Relaxed surfaces of Rh3SbTe2 (P63/mmc)

Miller indices refer to the conventional cell with roughly a = 4.0 Å, c = 16.8 Å. A slab's termination, or an adsorbate's site, needn't be the most stable one. Unless it was free, the lattice is the bulk crystal's, which may come from another functional.

A (10-13) slab (24 Rh, 8 Sb and 16 Te atoms), relaxed in r2SCAN+rVV10 with the first 21 atoms held:
48
Lattice="3.9921 0 0 1.996 19.8437 0 0 0 26.1165" pbc="T T F"
Te 3.992 4.798 11.328
Sb 1.996 11.419 11.332
Te 3.992 18.04 11.336
Rh 1.996 2.979 11.565
Rh 3.992 9.637 11.591
Rh 1.996 16.23 11.578
Sb 3.992 1.196 11.824
Te 1.996 7.817 11.827
Te 3.992 14.419 11.82
Rh 3.992 11.997 13.038
Rh 1.996 5.404 13.052
Rh 1.996 18.655 13.065
Te 1.996 2.991 14.276
Sb 3.992 9.612 14.28
Te 1.996 16.233 14.284
Rh 3.992 1.172 14.512
Rh 1.996 7.83 14.539
Rh 3.992 14.423 14.525
Te 3.992 6.01 14.775
Te 1.996 12.612 14.767
Sb 3.992 19.233 14.771
Sb 1.997 3.199 8
Te 1.997 6.569 8.326
Te 1.996 19.706 8.312
Sb 3.992 13.017 8.38
Te 3.992 9.58 8.745
Rh 3.993 4.888 8.788
Te 1.996 16.211 8.791
Rh 3.992 17.957 8.821
Rh 1.995 11.272 8.859
Rh 3.992 2.277 9.404
Rh 1.997 13.771 10.058
Rh 3.992 7.271 10.165
Rh 1.996 0.504 10.26
Rh 3.993 3.603 15.788
Rh 1.996 10.29 15.853
Rh 3.991 16.787 15.946
Rh 1.997 1.859 16.716
Rh 3.991 8.466 16.689
Rh 3.991 5.847 17.346
Rh 1.997 12.67 17.285
Te 3.992 14.396 17.32
Rh 3.994 19.12 17.342
Sb 1.997 17.478 17.692
Te 3.993 10.903 17.788
Te 1.995 4.193 17.857
Sb 1.995 7.569 18.084
Te 3.993 0.976 18.199

A (10-13) slab (24 Rh, 8 Sb and 16 Te atoms), relaxed in r2SCAN+rVV10 with the first 24 atoms held:
48
Lattice="3.9921 0 0 1.996 19.8437 0 0 0 24.9186" pbc="T T F"
Te 1.996 2.991 10.117
Sb 3.992 9.612 10.121
Te 1.996 16.233 10.125
Rh 3.992 1.172 10.354
Rh 1.996 7.83 10.38
Rh 3.992 14.423 10.367
Te 3.992 6.01 10.616
Te 1.996 12.612 10.609
Sb 3.992 19.233 10.613
Rh 3.992 3.597 11.841
Rh 1.996 10.19 11.827
Rh 3.992 16.848 11.854
Te 3.992 1.184 13.065
Sb 1.996 7.805 13.069
Te 3.992 14.426 13.073
Rh 3.992 6.023 13.327
Rh 1.996 12.616 13.314
Rh 3.992 19.209 13.301
Te 1.996 4.203 13.564
Te 3.992 10.805 13.556
Sb 1.996 17.426 13.56
Rh 1.996 1.79 14.788
Rh 3.992 8.383 14.775
Rh 1.996 15.041 14.801
Te 3.992 4.633 7.134
Te 3.991 17.84 7.134
Sb 1.996 11.178 7.17
Te 1.996 7.729 7.55
Rh 1.996 2.812 7.62
Te 3.991 14.368 7.577
Rh 1.995 16.082 7.636
Sb 3.992 1.145 7.661
Rh 3.992 9.435 7.65
Rh 3.992 11.946 8.842
Rh 1.996 5.369 8.861
Rh 1.995 18.624 8.898
Sb 3.994 6.044 16.043
Te 1.997 12.527 16.016
Te 3.991 19.242 16.038
Rh 1.999 4.265 16.099
Rh 3.992 10.782 16.142
Rh 1.995 17.489 16.109
Sb 3.991 15.832 16.53
Te 3.995 2.628 16.638
Te 1.996 9.059 16.606
Rh 3.993 13.437 17.207
Rh 3.991 0.22 17.293
Rh 1.998 6.704 17.459

A (10-10) slab (18 Rh, 6 Sb and 12 Te atoms), relaxed in r2SCAN+rVV10:
36
Lattice="3.9921 0 0 0 16.9174 0 0 0 23.5593" pbc="T T F"
Te 0 1.454 7.256
Te 0 7.005 7.256
Sb 0 12.688 7.322
Rh 1.996 0.047 8.462
Rh 1.996 2.799 8.525
Rh 1.996 5.659 8.525
Rh 1.996 8.412 8.462
Rh 1.996 11.318 8.494
Rh 1.996 14.058 8.494
Te 0 9.851 9.397
Te 0 15.525 9.397
Sb 0 4.229 9.465
Te 1.996 1.415 10.684
Te 1.996 7.044 10.684
Sb 1.996 12.688 10.688
Rh 0 0 11.78
Rh 0 2.822 11.807
Rh 0 5.637 11.807
Rh 0 8.459 11.78
Rh 0 11.281 11.752
Rh 0 14.096 11.752
Sb 1.996 4.229 12.872
Te 1.996 9.874 12.875
Te 1.996 15.502 12.875
Sb 0 12.688 14.094
Te 0 1.392 14.162
Te 0 7.066 14.162
Rh 1.996 11.258 15.034
Rh 1.996 14.118 15.034
Rh 1.996 2.859 15.065
Rh 1.996 5.599 15.065
Rh 1.996 8.506 15.097
Rh 1.996 16.87 15.097
Sb 0 4.229 16.237
Te 0 9.913 16.303
Te 0 15.463 16.303

A (10-12) slab (24 Rh, 8 Sb and 16 Te atoms), relaxed in r2SCAN+rVV10 with the first 22 atoms held:
48
Lattice="3.9921 0 0 0 18.2759 0 0 0 28.1887" pbc="T T F"
Rh 1.996 3.889 11.418
Rh 0 13.027 11.418
Sb 0 2.171 11.961
Te 1.996 17.408 11.964
Rh 1.996 6.522 12.494
Rh 0 15.66 12.494
Sb 0 10.873 13.028
Te 1.996 13.912 13.025
Rh 0 0.017 13.57
Rh 1.996 9.155 13.57
Te 1.996 4.338 14.092
Te 0 7.398 14.097
Rh 0 2.581 14.618
Rh 1.996 11.719 14.618
Sb 1.996 0.863 15.161
Te 0 16.1 15.164
Rh 0 5.214 15.694
Rh 1.996 14.352 15.694
Sb 1.996 9.565 16.228
Te 0 12.604 16.225
Rh 0 7.847 16.771
Rh 1.996 16.985 16.771
Te 1.996 7.129 7.705
Sb 1.996 3.635 7.858
Rh 0 5.424 8.284
Te 0 0.349 8.729
Rh 0 2.955 9.406
Rh 0 7.879 9.451
Rh 1.996 16.939 9.488
Te 0 15.219 9.736
Sb 1.996 12.07 9.849
Rh 1.996 1.255 10.507
Rh 0 10.427 10.511
Te 0 5.588 10.814
Te 1.996 8.729 10.881
Te 0 3.007 17.307
Te 1.996 6.148 17.375
Rh 1.996 1.309 17.678
Rh 0 10.481 17.682
Sb 0 17.942 18.339
Te 1.996 14.792 18.453
Rh 1.996 3.856 18.738
Rh 0 13.073 18.7
Rh 1.996 8.781 18.782
Te 1.996 11.387 19.46
Rh 1.996 6.312 19.905
Sb 0 8.1 20.331
Te 0 4.607 20.483

A (10-11) slab (24 Rh, 8 Sb and 16 Te atoms), relaxed in r2SCAN+rVV10 with the first 21 atoms held:
48
Lattice="3.9921 0 0 1.996 17.2671 0 0 0 28.4534" pbc="T T F"
Rh 1.996 15.883 11.403
Te 1.996 5.745 11.683
Rh 3.992 1.403 11.972
Te 3.992 14.263 12.248
Rh 3.992 4.116 12.527
Sb 1.996 11.277 12.814
Rh 3.992 6.903 13.096
Sb 1.996 2.529 13.378
Rh 3.992 9.69 13.666
Te 1.996 16.81 13.944
Rh 3.992 12.403 14.22
Te 1.996 8.061 14.509
Rh 3.992 15.19 14.79
Te 3.992 5.053 15.071
Rh 1.996 0.711 15.359
Te 1.996 13.571 15.635
Rh 1.996 3.424 15.914
Sb 3.992 10.585 16.201
Rh 1.996 6.211 16.483
Sb 3.992 1.836 16.766
Rh 1.996 8.998 17.053
Te 3.992 0.83 7.325
Te 3.992 6.43 8.337
Rh 3.992 16.554 8.325
Rh 1.996 2.018 8.789
Te 1.996 14.907 8.8
Rh 1.996 4.821 9.281
Sb 3.992 11.816 9.476
Rh 1.996 7.532 9.809
Sb 3.992 3.241 9.954
Rh 1.996 10.324 10.425
Te 1.996 0.241 10.651
Rh 1.996 13.056 10.831
Te 3.992 8.72 11.061
Te 3.992 16.083 17.397
Rh 1.996 11.773 17.473
Te 3.992 7.407 17.938
Rh 1.996 14.464 18.086
Te 1.996 4.285 18.484
Rh 3.992 0.017 18.607
Rh 3.992 10.286 18.85
Te 3.992 12.945 19.08
Rh 3.992 2.687 19.187
Rh 3.992 5.414 19.711
Sb 1.996 1.108 20.058
Rh 3.992 8.046 20.389
Sb 1.996 9.875 20.491
Te 1.996 6.475 21.272

A (10-10) slab (18 Rh, 6 Sb and 12 Te atoms), relaxed in RPBE:
36
Lattice="4.066 0 0 0 17.1666 0 0 0 23.7301" pbc="T T F"
Te 0 1.474 7.275
Te 0 7.11 7.275
Sb 0 12.875 7.349
Rh 2.033 0.044 8.476
Rh 2.033 2.84 8.546
Rh 2.033 5.743 8.546
Rh 2.033 8.539 8.476
Rh 2.033 11.486 8.524
Rh 2.033 14.264 8.524
Te 0 9.989 9.438
Te 0 15.761 9.438
Sb 0 4.292 9.503
Te 2.033 1.429 10.744
Te 2.033 7.154 10.744
Sb 2.033 12.875 10.761
Rh 0 11.448 11.839
Rh 0 14.302 11.839
Rh 0 0 11.865
Rh 0 2.864 11.891
Rh 0 5.719 11.891
Rh 0 8.583 11.865
Sb 2.033 4.292 12.969
Te 2.033 10.012 12.986
Te 2.033 15.737 12.986
Sb 0 12.875 14.228
Te 0 1.405 14.292
Te 0 7.178 14.292
Rh 2.033 2.903 15.206
Rh 2.033 5.681 15.206
Rh 2.033 11.423 15.184
Rh 2.033 14.327 15.184
Rh 2.033 8.628 15.254
Rh 2.033 17.122 15.254
Sb 0 4.292 16.381
Te 0 10.057 16.455
Te 0 15.693 16.455

A (10-10) slab with H added as an adsorbate (1 H, 36 Rh, 12 Sb and 24 Te atoms), relaxed in RPBE with the first 48 atoms held:
73
Lattice="8.1321 0 0 0 17.1666 0 0 0 23.7301" pbc="T T F"
Te 0 1.474 6.025
Te 4.066 1.474 6.025
Te 0 7.11 6.025
Te 4.066 7.11 6.025
Sb 0 12.875 6.099
Sb 4.066 12.875 6.099
Rh 2.033 0.044 7.226
Rh 6.099 0.044 7.226
Rh 2.033 8.539 7.226
Rh 6.099 8.539 7.226
Rh 2.033 2.84 7.296
Rh 6.099 2.84 7.296
Rh 2.033 5.743 7.296
Rh 6.099 5.743 7.296
Rh 2.033 11.486 7.274
Rh 6.099 11.486 7.274
Rh 2.033 14.264 7.274
Rh 6.099 14.264 7.274
Te 0 9.989 8.188
Te 4.066 9.989 8.188
Te 0 15.761 8.188
Te 4.066 15.761 8.188
Sb 0 4.292 8.253
Sb 4.066 4.292 8.253
Te 2.033 1.429 9.494
Te 6.099 1.429 9.494
Te 2.033 7.154 9.494
Te 6.099 7.154 9.494
Sb 2.033 12.875 9.511
Sb 6.099 12.875 9.511
Rh 0 0 10.615
Rh 4.066 0 10.615
Rh 0 2.864 10.641
Rh 4.066 2.864 10.641
Rh 0 5.719 10.641
Rh 4.066 5.719 10.641
Rh 0 8.583 10.615
Rh 4.066 8.583 10.615
Rh 0 11.448 10.589
Rh 4.066 11.448 10.589
Rh 0 14.302 10.589
Rh 4.066 14.302 10.589
Sb 2.033 4.292 11.719
Sb 6.099 4.292 11.719
Te 2.033 10.012 11.736
Te 6.099 10.012 11.736
Te 2.033 15.737 11.736
Te 6.099 15.737 11.736
Te 0.009 1.4 13.043
Te 4.057 1.399 13.043
Te 0.009 7.184 13.043
Te 4.057 7.184 13.043
Sb 4.081 12.875 12.951
Sb 8.118 12.875 12.95
Rh 6.099 11.417 13.938
Rh 6.099 14.333 13.938
Rh 2.033 2.899 13.957
Rh 6.099 2.899 13.952
Rh 2.033 5.684 13.957
Rh 6.099 5.685 13.952
Rh 6.099 8.621 14.001
Rh 2.033 8.652 14.012
Rh 2.033 11.474 14.019
Rh 2.033 14.276 14.019
Rh 2.033 17.098 14.012
Rh 6.099 17.129 14.001
Sb 0 4.292 15.125
Sb 4.066 4.292 15.126
H 2.032 12.875 15.109
Te 4.09 10.048 15.225
Te 8.108 10.048 15.224
Te 4.09 15.702 15.225
Te 8.108 15.702 15.224

A (10-10) slab (36 Rh, 12 Sb and 24 Te atoms), relaxed in RPBE with the first 48 atoms held:
72
Lattice="8.1321 0 0 0 17.1666 0 0 0 23.7301" pbc="T T F"
Te 0 1.474 6.025
Te 4.066 1.474 6.025
Te 0 7.11 6.025
Te 4.066 7.11 6.025
Sb 0 12.875 6.099
Sb 4.066 12.875 6.099
Rh 2.033 0.044 7.226
Rh 6.099 0.044 7.226
Rh 2.033 8.539 7.226
Rh 6.099 8.539 7.226
Rh 2.033 2.84 7.296
Rh 6.099 2.84 7.296
Rh 2.033 5.743 7.296
Rh 6.099 5.743 7.296
Rh 2.033 11.486 7.274
Rh 6.099 11.486 7.274
Rh 2.033 14.264 7.274
Rh 6.099 14.264 7.274
Te 0 9.989 8.188
Te 4.066 9.989 8.188
Te 0 15.761 8.188
Te 4.066 15.761 8.188
Sb 0 4.292 8.253
Sb 4.066 4.292 8.253
Te 2.033 1.429 9.494
Te 6.099 1.429 9.494
Te 2.033 7.154 9.494
Te 6.099 7.154 9.494
Sb 2.033 12.875 9.511
Sb 6.099 12.875 9.511
Rh 0 0 10.615
Rh 4.066 0 10.615
Rh 0 2.864 10.641
Rh 4.066 2.864 10.641
Rh 0 5.719 10.641
Rh 4.066 5.719 10.641
Rh 0 8.583 10.615
Rh 4.066 8.583 10.615
Rh 0 11.448 10.589
Rh 4.066 11.448 10.589
Rh 0 14.302 10.589
Rh 4.066 14.302 10.589
Sb 2.033 4.292 11.719
Sb 6.099 4.292 11.719
Te 2.033 10.012 11.736
Te 6.099 10.012 11.736
Te 2.033 15.737 11.736
Te 6.099 15.737 11.736
Te 0 1.405 13.043
Te 4.066 1.404 13.043
Te 0 7.178 13.043
Te 4.066 7.179 13.043
Sb 0 12.875 12.978
Sb 4.066 12.875 12.979
Rh 2.033 11.421 13.93
Rh 6.099 11.422 13.934
Rh 2.033 14.329 13.93
Rh 6.099 14.328 13.934
Rh 2.033 2.9 13.956
Rh 6.099 2.902 13.957
Rh 2.033 5.683 13.956
Rh 6.099 5.682 13.957
Rh 2.033 8.63 14.008
Rh 6.099 8.629 14.006
Rh 2.033 17.12 14.008
Rh 6.099 17.121 14.006
Sb 0 4.292 15.126
Sb 4.066 4.292 15.127
Te 0 10.054 15.207
Te 4.066 10.054 15.207
Te 0 15.696 15.207
Te 4.066 15.696 15.207
